Relaxed surfaces of La3IrPt (C2/m)

Miller indices refer to the conventional cell with roughly a = 15.2 Å, b = 4.3 Å, c = 9.9 Å, beta = 106.1°. A slab's termination, or an adsorbate's site, needn't be the most stable one. Unless it was free, the lattice is the bulk crystal's, which may come from another functional.

A (001) slab (2 Ir, 6 La and 2 Pt atoms), relaxed in RPBE with the first 2 atoms held:
10
Lattice="4.3822 0 0 -2.1911 7.687 0 0 0 22.6106" pbc="T T F"
La 0 5.459 11.256
La 2.191 2.228 11.354
La 2.191 4.168 7.962
La 0 0.457 8.311
Pt 0 6.202 8.358
Ir 0 3.036 9.512
Ir 2.191 4.651 13.099
Pt 2.191 1.485 14.252
La 2.191 7.23 14.299
La 0 3.519 14.649

A (001) slab with O added as an adsorbate (4 Ir, 12 La, 1 O and 4 Pt atoms), relaxed in RPBE with the first 12 atoms held:
21
Lattice="2.1911 7.687 0 -8.7645 0 0 0 0 22.6106" pbc="T T F"
La -6.573 4.168 6.712
La -2.191 4.168 6.712
La -4.382 0.457 7.061
La 0 0.457 7.061
Pt -4.382 6.202 7.108
Pt 0 6.202 7.108
Ir -4.382 3.036 8.262
Ir 0 3.036 8.262
La -4.382 5.459 10.006
La 0 5.459 10.006
La -6.573 2.228 10.104
La -2.191 2.228 10.104
Ir -2.226 4.591 11.816
Ir -6.544 4.663 11.769
Pt -2.18 1.679 12.96
Pt -6.563 1.419 13.069
La -1.903 7.057 13.3
La 1.89 7.122 13.342
La -4.479 3.454 13.373
La 0.066 3.796 13.509
O 0.01 6.043 14.191

A (001) slab (4 Ir, 12 La and 4 Pt atoms), relaxed in RPBE with the first 12 atoms held:
20
Lattice="2.1911 7.687 0 -8.7645 0 0 0 0 22.6106" pbc="T T F"
La -6.573 4.168 6.712
La -2.191 4.168 6.712
La -4.382 0.457 7.061
La 0 0.457 7.061
Pt -4.382 6.202 7.108
Pt 0 6.202 7.108
Ir -4.382 3.036 8.262
Ir 0 3.036 8.262
La -4.382 5.459 10.006
La 0 5.459 10.006
La -6.573 2.228 10.104
La -2.191 2.228 10.104
Ir -6.575 4.655 11.851
Ir -2.193 4.655 11.852
Pt -6.573 1.496 13.006
Pt -2.191 1.497 13.006
La -6.573 7.243 13.047
La -2.191 7.244 13.046
La -4.385 3.527 13.405
La -0.003 3.526 13.405
